Relaxed point defects in SrSiCu2S4 (P3121)

Each is one defect in a periodic cell, named by the atoms that it adds and removes. Nearby atoms may have rearranged, and its site needn't be the most stable one. Unless it was free, the lattice is the bulk crystal's, which may come from another functional.

Sr in place of one S atom (Cu18S35Si9Sr10, charge +4), loosely relaxed in r2SCAN:
72
Lattice="9.089 5.2475 0 0 10.495 0 0 0 15.0571" pbc="T T T"
Sr 4.66 8.142 0.124
Sr 7.76 13.588 0.122
Sr 1.689 2.802 0.184
S 7.728 7.96 0.832
S 4.702 2.745 0.871
S 1.639 7.949 0.858
Cu 5.282 4.889 1.401
Cu 2.253 10.101 1.427
Cu 8.349 10.06 1.451
S 1.352 4.77 2.434
S 4.371 10.048 2.431
S 7.351 4.815 2.498
Si 2.153 6.738 2.55
S 7.328 11.755 2.54
Si 5.206 12.003 2.527
S 4.262 6.505 2.618
Si 8.197 6.764 2.559
S 1.217 1.218 2.653
Cu 2.204 3.073 3.719
Cu 5.202 8.366 3.724
Cu 8.232 13.575 3.724
S 4.397 2.549 4.197
S 1.338 7.788 4.205
S 7.391 7.842 4.197
Sr 2.736 10.52 4.949
Sr 5.659 5.263 4.993
Sr 8.75 10.498 4.957
S 1.336 2.816 5.873
S 4.383 7.977 5.87
S 7.43 13.156 5.882
Cu 8.25 7.464 6.332
Cu 5.246 12.7 6.324
Cu 2.177 7.522 6.379
S 1.22 9.47 7.329
Si 2.162 3.844 7.517
S 4.268 4.003 7.491
S 7.31 5.718 7.521
Si 5.186 9.034 7.519
S 7.319 9.266 7.531
Si 8.228 14.303 7.468
S 4.335 10.993 7.572
S 1.408 5.828 7.771
Cu 8.262 11.107 8.264
Cu 2.26 11.09 8.618
Cu 5.255 5.643 8.689
S 1.475 2.689 9.226
S 4.711 7.811 9.218
S 7.939 13.088 9.26
Sr 1.801 8.075 9.775
Sr 5.079 12.758 9.797
Sr 7.66 7.342 9.93
S 5.994 5.01 10.852
S 3.09 10.446 10.922
Cu 2.444 2.147 11.205
Cu 4.583 8.685 11.347
Sr 1.22 4.815 11.368
Cu 7.667 14.06 11.382
S 3.311 6.852 12.289
S 0.403 1.73 12.487
Si 4.73 5.232 12.535
S 6.511 8.757 12.506
S 0.476 8.788 12.579
Si 1.716 10.512 12.616
S 6.434 12.342 12.589
S 3.464 3.498 12.715
Si 7.334 10.571 13.047
Cu 7.538 7.047 13.764
Cu 1.569 7.109 13.788
Cu 4.551 12.256 13.87
S 0.016 5.381 14.117
S 5.937 5.5 14.24
S 2.99 10.646 14.296

Sr in place of one S atom (Cu18S35Si9Sr10, charge -2), loosely relaxed in r2SCAN:
72
Lattice="9.089 5.2475 0 0 10.495 0 0 0 15.0571" pbc="T T T"
Sr 1.643 2.883 0.009
S 4.778 13.214 0.832
S 1.743 8.041 0.911
S 7.72 7.994 0.869
Cu 5.387 4.881 1.279
Cu 8.478 10.127 1.37
Cu 2.397 10.223 1.351
S 7.44 4.794 2.399
Si 2.227 6.765 2.541
Si 8.238 6.764 2.505
S 4.447 10.07 2.47
Si 5.28 12.031 2.508
S 1.272 1.272 2.623
S 1.405 4.805 2.566
S 4.346 6.509 2.562
S 7.383 11.73 2.598
Cu 5.281 8.353 3.713
Cu 8.306 13.601 3.654
Cu 2.255 3.101 3.77
S 4.442 2.568 4.184
S 1.402 7.848 4.186
S 7.459 7.794 4.206
Sr 2.756 10.535 4.939
Sr 5.75 5.27 4.981
Sr 8.806 10.539 5.03
S 4.404 7.977 5.828
S 7.43 13.254 5.798
S 1.394 2.756 5.9
Cu 2.229 7.489 6.341
Cu 5.272 12.672 6.342
Cu 8.307 7.454 6.36
S 1.213 9.468 7.287
S 7.282 9.325 7.411
Si 2.191 3.866 7.544
S 4.31 4.017 7.468
Si 5.182 9.035 7.511
S 4.284 10.986 7.544
Si 8.213 14.294 7.48
S 1.346 5.803 7.59
S 7.36 5.759 7.578
Cu 5.291 5.649 8.716
Cu 2.216 11.045 8.742
S 7.816 13.016 9.123
S 4.658 7.807 9.166
Cu 7.14 10.698 9.204
S 1.596 2.779 9.28
Sr 1.742 7.956 9.689
Sr 4.883 12.708 10.03
Sr 7.601 7.602 10.113
S 6.1 5.038 10.84
S 2.733 10.389 10.946
Cu 4.345 8.813 11.259
Cu 7.61 13.855 11.337
Si 7.119 10.49 11.406
Cu 2.23 1.988 11.559
Sr 1.072 4.961 11.747
S 0.532 8.054 12.25
S 3.4 6.803 12.333
S 0.224 2.299 12.455
Si 4.812 5.218 12.524
S 6.187 8.848 12.503
S 6.401 12.222 12.505
S 3.549 3.501 12.71
Si 1.224 10.232 12.856
Cu 7.457 7.23 13.675
Cu 4.582 12.154 13.798
Cu 1.807 6.916 14.012
S 6.086 5.48 14.196
S 3.029 10.634 14.26
S 0.203 5.364 14.381
Sr 7.899 13.224 14.851
Sr 4.706 8.274 15.008

Sr in place of one S atom (Cu18S35Si9Sr10, charge -4), loosely relaxed in r2SCAN:
72
Lattice="9.089 5.2475 0 0 10.495 0 0 0 15.0571" pbc="T T T"
Sr 1.67 2.865 0.007
S 7.667 7.993 0.845
S 4.799 13.202 0.827
S 1.714 8.032 0.873
Cu 5.358 4.881 1.302
Cu 2.358 10.197 1.292
Cu 8.466 10.115 1.379
S 7.398 4.765 2.425
S 1.222 1.251 2.5
S 1.433 4.785 2.488
Si 8.189 6.74 2.47
Si 2.195 6.764 2.514
S 4.386 10.078 2.463
Si 5.266 12.017 2.522
S 4.312 6.514 2.557
S 7.367 11.687 2.627
Cu 5.234 8.367 3.692
Cu 8.265 13.56 3.699
Cu 2.157 3.064 3.764
S 4.408 2.595 4.148
S 1.376 7.847 4.148
S 7.389 7.753 4.163
Sr 8.939 10.313 5.036
Sr 2.626 10.653 4.954
Sr 5.683 5.292 5.071
S 1.402 2.641 5.826
S 4.408 8.032 5.829
S 7.377 13.26 5.814
Cu 8.408 7.257 6.219
Cu 2.244 7.572 6.291
Cu 5.176 12.74 6.343
S 1.2 9.481 7.308
S 1.309 5.867 7.396
S 7.314 9.29 7.4
Si 5.221 9.072 7.516
Si 8.2 14.306 7.47
S 4.306 4.068 7.588
S 7.396 5.783 7.582
S 4.289 11.007 7.55
Si 2.538 4.688 8.729
Cu 2.23 11.096 8.708
Cu 5.359 5.691 8.764
S 7.795 13.022 9.114
S 1.482 2.77 9.192
S 4.707 7.848 9.18
Cu 7.139 10.718 9.165
Sr 1.769 7.799 9.61
Sr 4.908 12.717 10.016
Sr 7.679 7.618 10.106
S 6.164 5.069 10.89
S 2.701 10.349 10.961
Cu 2.13 2.057 11.229
Cu 4.3 8.749 11.305
Cu 7.639 13.857 11.331
Si 7.172 10.469 11.381
Sr 1.153 4.938 11.714
S 0.566 7.979 12.176
S 0.284 2.162 12.538
Si 4.835 5.177 12.545
S 3.45 6.79 12.455
S 6.194 8.844 12.478
S 6.442 12.199 12.487
S 3.581 3.434 12.638
Si 1.25 10.227 12.837
Cu 7.424 7.224 13.65
Cu 4.642 12.152 13.799
Cu 1.736 6.896 13.986
S 6.113 5.427 14.221
S 3.057 10.648 14.227
S 0.158 5.319 14.362
Sr 7.908 13.212 14.832
Sr 4.682 8.261 14.982

Sr in place of one S atom (Cu18S35Si9Sr10, charge +1, atomic moments summing to 0.4 μB), loosely relaxed in r2SCAN:
72
Lattice="9.089 5.2475 0 0 10.495 0 0 0 15.0571" pbc="T T T"
Sr 7.703 13.349 -0.001
Sr 1.66 2.89 0.107
Sr 4.645 8.152 0.103
S 1.649 7.944 0.847
S 7.725 7.961 0.829
S 4.69 13.193 0.871
Cu 8.381 10.13 1.285
Cu 5.285 4.859 1.366
Cu 2.249 10.105 1.408
S 7.37 4.8 2.43
S 1.309 4.798 2.478
Si 2.151 6.746 2.539
Si 8.203 6.76 2.52
S 4.352 10.043 2.461
Si 5.208 11.994 2.543
S 1.231 1.246 2.63
S 4.264 6.477 2.623
S 7.319 11.713 2.588
Cu 2.217 3.11 3.716
Cu 5.23 8.345 3.708
Cu 8.245 13.592 3.679
S 4.407 2.566 4.205
S 1.351 7.841 4.178
S 7.418 7.829 4.185
Sr 5.725 5.296 5.025
Sr 2.724 10.556 4.975
Sr 8.752 10.56 5.049
S 1.357 2.805 5.867
S 4.397 8.023 5.857
S 7.434 13.285 5.858
Cu 2.196 7.529 6.339
Cu 5.274 12.735 6.347
Cu 8.253 7.545 6.36
S 1.232 9.471 7.356
Si 2.163 3.867 7.517
S 4.276 4.035 7.513
Si 5.213 9.074 7.515
S 7.32 9.375 7.535
Si 8.216 14.38 7.505
S 1.352 5.828 7.638
S 7.352 5.829 7.598
S 4.343 11.028 7.582
Cu 5.286 5.692 8.715
Cu 2.284 11.068 8.689
Cu 8.424 10.925 8.908
S 1.476 2.684 9.2
S 4.652 7.855 9.192
S 7.896 13.13 9.222
Sr 1.699 7.949 9.804
Sr 5.09 12.757 9.889
Sr 7.57 7.686 10.103
S 6.06 5.072 10.856
S 3.01 10.398 10.919
Cu 2.394 2.103 11.194
Cu 4.533 8.684 11.333
Sr 1.305 4.806 11.421
Cu 7.603 13.935 11.421
S 3.328 6.821 12.317
Si 7.639 10.383 12.31
S 0.367 1.727 12.506
Si 4.754 5.205 12.514
S 6.451 12.177 12.503
S 0.45 8.759 12.596
Si 1.661 10.494 12.627
S 3.565 3.416 12.678
S 6.25 8.785 12.747
Cu 7.466 7.077 13.715
Cu 1.518 7.014 13.786
Cu 4.637 12.172 13.866
S 9.061 10.598 14.119
S 5.955 5.439 14.236
S 2.951 10.673 14.293

Sr in place of one S atom (Cu18S35Si9Sr10, charge +3, atomic moments summing to 0.6 μB), loosely relaxed in r2SCAN:
72
Lattice="9.089 5.2475 0 0 10.495 0 0 0 15.0571" pbc="T T T"
Sr 1.67 2.836 0.14
Sr 4.669 8.158 0.102
Sr 7.727 13.458 0.06
S 7.728 7.952 0.838
S 4.696 2.719 0.876
S 1.647 7.948 0.862
Cu 8.379 10.087 1.343
Cu 5.291 4.867 1.389
Cu 2.254 10.102 1.427
S 1.342 4.775 2.441
S 7.37 4.795 2.464
Si 2.159 6.736 2.545
Si 8.204 6.752 2.546
S 4.369 10.039 2.45
Si 5.212 11.99 2.534
S 1.227 1.231 2.647
S 4.27 6.49 2.617
S 7.331 11.724 2.552
Cu 2.22 3.085 3.715
Cu 5.218 8.345 3.72
Cu 8.24 13.566 3.708
S 4.411 2.549 4.205
S 1.346 7.786 4.208
S 7.406 7.822 4.201
Sr 5.696 5.272 5.003
Sr 2.73 10.529 4.953
Sr 8.752 10.504 4.967
S 1.352 2.831 5.874
S 4.38 7.992 5.867
S 7.442 13.203 5.882
Cu 8.268 7.485 6.345
Cu 5.265 12.721 6.343
Cu 2.174 7.522 6.388
S 1.225 9.478 7.341
Si 2.158 3.85 7.538
S 4.265 4.017 7.511
Si 5.174 9.047 7.524
S 7.306 9.285 7.531
Si 8.226 14.342 7.489
S 7.332 5.767 7.574
S 4.335 11.012 7.58
S 1.389 5.833 7.783
Cu 8.233 11.12 8.311
Cu 5.263 5.665 8.706
Cu 2.269 11.087 8.656
S 1.452 2.687 9.227
S 4.67 7.829 9.212
S 7.924 13.12 9.257
Sr 1.768 8.082 9.811
Sr 5.072 12.765 9.86
Sr 7.588 7.471 10.048
S 6.019 5.038 10.858
S 3.059 10.453 10.929
Cu 2.402 2.156 11.226
Sr 1.345 4.881 11.325
Cu 4.557 8.695 11.352
Cu 7.6 13.979 11.448
S 3.338 6.864 12.33
S 0.383 1.719 12.497
Si 4.748 5.23 12.538
S 6.393 8.746 12.628
S 0.47 8.766 12.571
Si 1.686 10.502 12.626
Si 7.575 10.509 12.558
S 6.408 12.267 12.557
S 3.501 3.479 12.713
Cu 1.514 7.054 13.799
Cu 7.516 7.057 13.758
Cu 4.562 12.22 13.874
S 0.002 5.345 14.105
S 5.954 5.467 14.248
S 2.964 10.654 14.302

Sr in place of one S atom (Cu18S35Si9Sr10, charge -1, atomic moments summing to 0.5 μB), loosely relaxed in r2SCAN:
72
Lattice="9.089 5.2475 0 0 10.495 0 0 0 15.0571" pbc="T T T"
Sr 1.63 2.882 0.007
Sr 4.714 8.236 0.007
S 4.761 13.215 0.836
S 1.737 8.034 0.918
S 7.721 7.983 0.864
Cu 5.364 4.884 1.289
Cu 8.47 10.127 1.33
Cu 2.405 10.215 1.343
S 7.435 4.787 2.389
S 1.391 4.795 2.543
Si 2.213 6.753 2.548
Si 8.24 6.753 2.506
S 4.44 10.059 2.478
Si 5.27 12.019 2.509
S 1.27 1.26 2.612
S 4.334 6.5 2.572
S 7.375 11.72 2.586
Cu 8.304 13.593 3.634
Cu 2.25 3.097 3.743
Cu 5.28 8.348 3.716
S 4.435 2.562 4.18
S 1.396 7.836 4.194
S 7.455 7.784 4.206
Sr 2.75 10.536 4.939
Sr 5.749 5.254 4.964
Sr 8.803 10.533 5.021
S 4.41 7.984 5.84
S 7.427 13.23 5.793
S 1.394 2.767 5.898
Cu 2.227 7.481 6.347
Cu 5.265 12.672 6.337
Cu 8.308 7.473 6.364
S 1.209 9.467 7.295
Si 2.189 3.874 7.538
S 4.309 4.023 7.453
Si 5.18 9.033 7.515
S 7.291 9.33 7.464
Si 8.212 14.28 7.455
S 7.354 5.74 7.557
S 1.339 5.808 7.614
S 4.307 10.99 7.571
Cu 5.279 5.649 8.708
Cu 2.217 11.049 8.726
S 7.81 13.034 9.145
S 4.669 7.81 9.177
S 1.607 2.774 9.277
Cu 7.443 10.741 9.252
Sr 1.754 7.965 9.719
Sr 7.624 7.512 10.047
Sr 4.84 12.794 9.983
S 6.077 5.045 10.836
S 2.784 10.398 10.943
Cu 4.402 8.814 11.273
Cu 7.616 13.898 11.346
Si 6.923 10.478 11.413
Cu 2.195 1.959 11.575
Sr 1.047 5.002 11.714
S 0.51 8.115 12.284
S 0.191 2.386 12.398
S 3.402 6.845 12.36
Si 4.797 5.236 12.525
S 6.241 8.805 12.527
S 6.37 12.232 12.483
S 3.513 3.53 12.681
Si 1.279 10.245 12.862
Cu 7.547 7.12 13.711
Cu 4.56 12.204 13.801
Cu 1.797 6.896 14.032
S 6.078 5.462 14.196
S 0.161 5.37 14.322
S 3.08 10.6 14.256
Sr 7.887 13.228 14.904

Sr in place of one S atom (Cu18S35Si9Sr10, charge -3, atomic moments summing to 0.4 μB), loosely relaxed in r2SCAN:
72
Lattice="9.089 5.2475 0 0 10.495 0 0 0 15.0571" pbc="T T T"
Sr 1.705 2.9 0.069
S 7.7 7.971 0.799
S 4.78 13.176 0.831
S 1.699 8.004 0.871
Cu 5.333 4.855 1.334
Cu 8.463 10.117 1.324
Cu 2.326 10.151 1.321
S 7.395 4.755 2.405
S 4.375 10.054 2.444
S 1.226 1.238 2.501
S 1.407 4.785 2.492
Si 8.194 6.73 2.45
Si 2.181 6.76 2.535
Si 5.254 11.991 2.532
S 4.295 6.493 2.571
S 7.358 11.654 2.639
Cu 5.228 8.344 3.674
Cu 8.247 13.549 3.702
Cu 2.155 3.058 3.757
S 7.389 7.748 4.133
S 4.407 2.576 4.151
S 1.361 7.84 4.166
Sr 2.625 10.643 4.975
Sr 5.663 5.286 5.082
Sr 8.943 10.317 5.075
S 1.403 2.643 5.822
S 4.402 8.056 5.816
S 7.381 13.266 5.833
Cu 8.437 7.173 6.136
Cu 2.25 7.583 6.325
Cu 5.189 12.737 6.344
S 1.305 5.902 7.449
S 7.293 9.316 7.422
S 1.212 9.481 7.365
Si 5.202 9.096 7.502
Si 8.204 14.328 7.484
S 4.279 4.053 7.597
S 7.393 5.804 7.564
S 4.286 11.037 7.572
Cu 2.177 11.217 8.61
Cu 5.347 5.696 8.715
Si 2.539 4.717 8.754
S 4.651 7.837 9.139
S 1.363 2.814 9.16
Cu 7.158 10.728 9.19
S 7.818 13.06 9.156
Sr 1.694 7.799 9.726
Sr 4.968 12.755 10.018
Sr 7.601 7.623 10.061
S 6.097 5.082 10.875
S 2.9 10.373 10.894
Cu 2.101 2.046 11.09
Cu 4.43 8.657 11.269
Cu 7.629 13.905 11.33
Si 7.26 10.469 11.402
Sr 1.184 4.831 11.669
S 3.354 6.802 12.382
Si 4.751 5.183 12.508
S 0.51 8.544 12.473
S 6.254 8.826 12.525
S 6.541 12.209 12.519
S 0.328 1.711 12.572
S 3.564 3.384 12.618
Si 1.596 10.394 12.661
Cu 7.404 7.152 13.641
Cu 4.694 12.144 13.791
Cu 1.706 6.914 13.943
S 5.989 5.431 14.217
S 3.056 10.66 14.242
S 0.181 5.305 14.29
Sr 4.692 8.215 15.008
Sr 7.83 13.159 14.994

Sr in place of one Cu atom (Cu17S36Si9Sr10, charge +1), loosely relaxed in r2SCAN:
72
Lattice="9.089 5.2475 0 0 10.495 0 0 0 15.0571" pbc="T T T"
Sr 7.774 13.414 0.05
Sr 1.731 2.757 0.116
Sr 4.711 8.113 0.091
S 1.692 7.872 0.814
S 7.788 7.92 0.826
S 4.724 13.176 0.923
Cu 8.419 10.069 1.277
Cu 5.352 4.838 1.365
Cu 2.284 10.035 1.384
S 1.366 4.727 2.423
S 7.412 4.761 2.459
Si 2.19 6.685 2.514
Si 8.242 6.722 2.526
S 4.383 9.998 2.459
S 1.264 1.16 2.636
S 4.301 6.438 2.61
S 7.365 11.666 2.555
Si 5.245 11.946 2.557
Cu 2.239 3.032 3.7
Cu 5.237 8.3 3.719
Cu 8.284 13.532 3.678
S 1.384 7.76 4.163
S 7.434 7.788 4.169
S 4.432 12.989 4.221
Sr 5.724 5.235 5.013
Sr 2.749 10.491 5.01
Sr 8.796 10.478 4.978
S 1.393 2.746 5.847
S 4.379 7.946 5.849
S 7.456 13.23 5.83
Cu 2.195 7.443 6.347
Cu 8.305 7.468 6.304
Cu 5.291 12.677 6.36
S 7.3 9.274 7.388
S 1.251 9.377 7.386
Si 2.189 3.77 7.529
S 4.305 4.003 7.487
S 7.36 5.793 7.541
Si 5.198 9.002 7.501
Si 8.224 14.358 7.463
S 4.387 10.97 7.595
S 1.373 5.753 7.652
Cu 8.235 11.108 8.315
Cu 5.288 5.645 8.715
Cu 2.326 10.945 8.711
S 1.688 2.593 9.226
S 4.684 7.799 9.196
S 7.762 13.168 9.159
Sr 1.644 7.861 9.886
Sr 7.683 7.507 10.029
Sr 4.842 12.733 10.039
S 8.305 10.345 10.579
S 6.083 5.042 10.878
S 3.056 10.346 10.891
Cu 4.531 8.619 11.363
Cu 7.621 13.921 11.399
Sr 1.623 4.355 11.536
S 3.387 6.739 12.33
S 0.458 1.722 12.489
Si 7.576 10.452 12.537
Si 4.859 5.16 12.604
S 0.469 8.776 12.596
Si 1.731 10.504 12.557
S 6.353 8.731 12.726
S 6.477 12.23 12.654
S 3.772 3.369 12.815
Cu 1.551 7.01 13.701
Cu 7.659 7.016 13.718
S 0.06 5.27 14.032
Cu 4.657 12.088 13.982
S 6.088 5.467 14.284
S 2.995 10.592 14.269

Cu in place of one S atom (Cu19S35Si9Sr9, charge +1), relaxed in r2SCAN:
72
Lattice="9.089 5.2475 0 0 10.495 0 0 0 15.0571" pbc="T T T"
Sr 4.693 8.106 -0.001
Sr 7.774 13.429 0.023
Sr 1.628 2.902 0.169
S 4.697 2.739 0.837
S 7.727 7.938 0.836
S 1.692 7.958 0.819
Cu 5.359 4.901 1.286
Cu 2.304 10.108 1.351
Cu 8.329 10.106 1.354
S 7.393 4.78 2.449
S 4.382 10.034 2.428
S 1.317 4.8 2.475
Si 8.22 6.735 2.531
Si 2.179 6.754 2.515
Si 5.206 11.998 2.515
S 1.249 1.212 2.614
S 4.291 6.47 2.58
S 7.32 11.739 2.584
Cu 2.203 3.076 3.712
Cu 5.232 8.325 3.7
Cu 8.28 13.577 3.707
S 4.402 2.548 4.181
S 1.382 7.806 4.181
S 7.427 7.801 4.187
Sr 5.743 5.256 5.005
Sr 2.716 10.492 5.015
Sr 8.752 10.509 5.027
S 4.403 7.949 5.845
S 1.375 2.718 5.858
S 7.447 13.222 5.851
Cu 2.224 7.436 6.345
Cu 8.289 7.436 6.341
Cu 5.267 12.693 6.336
S 4.293 4.045 7.425
Si 2.184 3.78 7.513
Si 5.2 8.995 7.517
S 7.314 9.25 7.474
S 1.272 9.279 7.465
Si 8.249 14.274 7.521
S 1.334 5.728 7.599
S 7.405 5.731 7.595
S 4.374 10.961 7.557
Cu 5.332 5.632 8.713
Cu 2.322 10.868 8.725
Cu 8.321 10.903 8.669
S 1.737 2.544 9.206
S 4.685 7.788 9.205
S 7.772 13.062 9.21
Sr 4.829 12.805 9.882
Sr 1.689 7.586 10.028
Sr 7.673 7.557 10.029
S 6.008 5.029 10.869
S 3.096 10.367 10.892
S 9.015 10.366 10.852
Cu 1.328 3.423 11.227
Cu 7.651 13.996 11.345
Cu 4.562 8.656 11.376
S 0.515 1.785 12.526
S 3.44 6.861 12.456
Si 1.772 10.528 12.54
S 6.489 12.241 12.471
Cu 3.347 3.252 12.566
Si 4.69 5.099 12.562
S 0.471 8.846 12.615
S 6.478 8.804 12.62
Si 7.749 10.513 12.565
Cu 1.547 7.024 13.707
Cu 7.627 7.081 13.715
Cu 4.744 12.132 13.865
S 6.082 5.411 14.178
S 9.056 10.677 14.236
S 3.024 10.748 14.253

Cu in place of one S atom (Cu19S35Si9Sr9, charge -1), loosely relaxed in r2SCAN:
72
Lattice="9.089 5.2475 0 0 10.495 0 0 0 15.0571" pbc="T T T"
Sr 4.734 8.127 0.002
Sr 7.77 13.41 0.009
S 4.681 2.794 0.816
S 1.728 7.943 0.796
S 7.765 8.031 0.883
Cu 2.324 10.146 1.197
Cu 5.407 4.883 1.406
Cu 8.371 10.174 1.359
S 1.371 4.804 2.4
S 4.36 10.063 2.42
S 1.289 1.239 2.546
S 7.454 4.801 2.519
Si 2.207 6.757 2.497
Si 8.269 6.773 2.531
Si 5.187 12.033 2.476
S 4.321 6.494 2.613
S 7.308 11.768 2.579
Cu 2.227 3.09 3.653
Cu 5.246 8.365 3.704
Cu 8.296 13.569 3.736
S 4.408 2.549 4.186
S 1.392 7.777 4.18
S 7.437 7.799 4.205
Sr 5.739 5.227 5.046
Sr 2.692 10.482 5.024
Sr 8.761 10.474 4.997
S 1.379 2.7 5.788
S 4.397 7.937 5.845
S 7.433 13.164 5.851
Cu 2.227 7.358 6.345
Cu 8.302 7.38 6.351
Cu 5.253 12.646 6.36
S 7.293 9.213 7.447
Si 2.139 3.689 7.519
S 4.262 3.963 7.515
Si 5.182 8.963 7.542
S 1.256 9.162 7.491
Si 8.23 14.19 7.55
S 1.307 5.652 7.587
S 7.398 5.663 7.588
S 4.366 10.929 7.617
Cu 2.288 10.802 8.714
Cu 8.29 10.856 8.697
Cu 5.344 5.562 8.798
S 1.526 2.421 9.11
S 4.676 7.715 9.211
S 7.68 12.989 9.206
Sr 7.675 7.552 10.041
Sr 1.717 7.34 10.152
Sr 4.523 12.913 10.165
S 8.921 10.241 10.846
S 3.022 10.226 10.865
S 6.219 5.044 10.958
Cu 1.452 3.318 11.218
Cu 7.747 13.872 11.348
Cu 4.523 8.549 11.383
S 0.365 1.599 12.352
Cu 3.026 4.415 12.396
Si 1.737 10.47 12.546
Si 7.654 10.514 12.517
S 6.418 12.255 12.471
S 3.608 6.689 12.592
S 6.42 8.783 12.647
S 0.535 8.7 12.663
Si 5.14 4.896 12.814
Cu 4.515 2.701 13.472
Cu 1.644 6.854 13.709
Cu 7.733 7.189 13.738
S 8.964 10.701 14.205
S 3.059 10.847 14.161
S 6.374 5.535 14.416
Sr 1.619 2.954 14.9

Cu in place of one S atom (Cu19S35Si9Sr9, charge -3), loosely relaxed in r2SCAN:
72
Lattice="9.089 5.2475 0 0 10.495 0 0 0 15.0571" pbc="T T T"
Sr 7.716 13.395 0.02
S 1.68 7.937 0.813
S 7.705 7.94 0.776
S 4.589 2.782 0.92
Cu 2.239 10.101 1.348
Cu 5.331 4.908 1.35
Cu 8.308 10.103 1.434
S 4.321 10.074 2.43
S 1.332 4.806 2.48
S 7.397 4.81 2.453
Si 2.158 6.775 2.514
Si 8.221 6.778 2.466
Si 5.151 12.037 2.546
S 1.243 1.265 2.57
S 4.274 6.495 2.617
S 7.267 11.773 2.608
Cu 2.246 3.117 3.704
Cu 5.22 8.382 3.659
Cu 8.209 13.633 3.79
S 7.429 7.897 4.074
S 4.41 2.557 4.245
S 1.354 7.857 4.156
Sr 8.783 10.625 5.036
Sr 5.814 5.269 5.092
Sr 2.662 10.539 5.091
S 1.423 2.735 5.812
S 4.427 8.009 5.807
S 7.499 13.279 5.958
Cu 8.322 7.562 6.156
Cu 2.255 7.571 6.302
Cu 5.374 12.679 6.368
S 7.327 9.317 7.285
S 1.525 5.727 7.425
S 7.458 5.97 7.428
Si 2.285 3.734 7.504
S 4.398 4.005 7.509
Si 5.241 9.043 7.487
S 1.225 9.278 7.478
S 4.412 10.991 7.573
Si 8.077 14.376 7.893
Cu 8.677 10.641 8.441
Cu 2.332 10.852 8.645
Cu 5.493 5.717 8.681
S 1.779 2.51 9.153
S 4.751 7.846 9.184
S 7.714 12.164 9.73
Sr 1.638 7.511 9.93
Sr 7.834 7.764 9.996
Sr 4.803 12.729 10.126
Cu 8.863 10.555 10.797
S 6.107 5.016 10.866
S 2.978 10.309 10.888
Cu 1.543 3.876 11.117
Cu 4.559 8.704 11.347
Cu 7.517 13.751 11.433
S 0.41 1.75 12.416
S 3.44 6.932 12.447
S 3.383 3.579 12.544
Si 4.734 5.217 12.501
Si 1.633 10.505 12.53
S 0.392 8.773 12.609
Si 7.681 10.522 12.618
S 6.35 8.789 12.732
S 6.309 12.229 12.821
Cu 1.422 6.893 13.51
Cu 7.552 7.036 13.611
Cu 4.347 12.372 13.845
S 6.004 5.419 14.219
S 2.891 10.699 14.249
S 8.979 10.699 14.382
Sr 1.57 2.987 14.981
Sr 4.637 8.148 15.037

Cu in place of one S atom (Cu19S35Si9Sr9, charge -2, atomic moments summing to 0.4 μB), loosely relaxed in r2SCAN:
72
Lattice="9.089 5.2475 0 0 10.495 0 0 0 15.0571" pbc="T T T"
S 4.668 2.763 0.8
S 1.72 7.881 0.785
S 7.759 8.003 0.878
Cu 2.308 10.086 1.226
Cu 5.378 4.877 1.322
Cu 8.357 10.149 1.36
S 1.344 4.774 2.436
S 4.353 10.034 2.436
S 7.421 4.782 2.5
Si 2.192 6.723 2.495
Si 8.255 6.746 2.525
Si 5.181 12.012 2.474
S 1.271 1.189 2.571
S 4.305 6.446 2.611
S 7.304 11.744 2.587
Cu 2.224 3.05 3.642
Cu 5.227 8.322 3.691
Cu 8.292 13.559 3.717
S 1.39 7.766 4.178
S 7.427 7.782 4.198
S 4.402 13.032 4.188
Sr 5.743 5.214 5.039
Sr 2.699 10.471 5.033
Sr 8.76 10.471 4.996
S 1.385 2.696 5.801
S 4.399 7.932 5.841
S 7.443 13.17 5.848
Cu 2.23 7.371 6.35
Cu 8.31 7.392 6.345
Cu 5.257 12.658 6.357
S 7.3 9.233 7.424
Si 2.148 3.701 7.526
S 4.27 3.983 7.507
Si 5.188 8.979 7.526
S 1.269 9.171 7.508
S 1.309 5.662 7.584
S 7.409 5.672 7.567
S 4.371 10.942 7.607
Si 8.241 14.197 7.552
Cu 2.311 10.83 8.729
Cu 8.295 10.872 8.697
Cu 5.363 5.581 8.798
S 1.552 2.453 9.133
S 4.693 7.744 9.193
S 7.67 12.995 9.195
Sr 7.702 7.593 10.047
Sr 1.766 7.28 10.2
Sr 4.504 13.04 10.239
S 6.309 5.115 10.903
S 3.034 10.265 10.875
S 8.898 10.255 10.852
Cu 1.527 3.408 11.244
Cu 4.555 8.612 11.337
Cu 7.739 13.863 11.35
S 0.407 1.616 12.349
Si 7.613 10.53 12.519
S 6.373 12.278 12.483
Cu 2.926 4.559 12.636
S 3.679 6.781 12.571
S 0.554 8.651 12.638
S 6.418 8.779 12.643
Si 1.725 10.441 12.554
Si 5.11 4.933 12.709
Cu 4.473 2.84 13.462
Cu 1.726 6.636 13.742
Cu 7.754 7.166 13.722
S 8.897 10.711 14.216
S 3.017 10.784 14.194
S 6.377 5.509 14.352
Sr 1.62 2.938 14.919
Sr 4.723 8.084 15.045
Sr 7.755 13.402 15.025
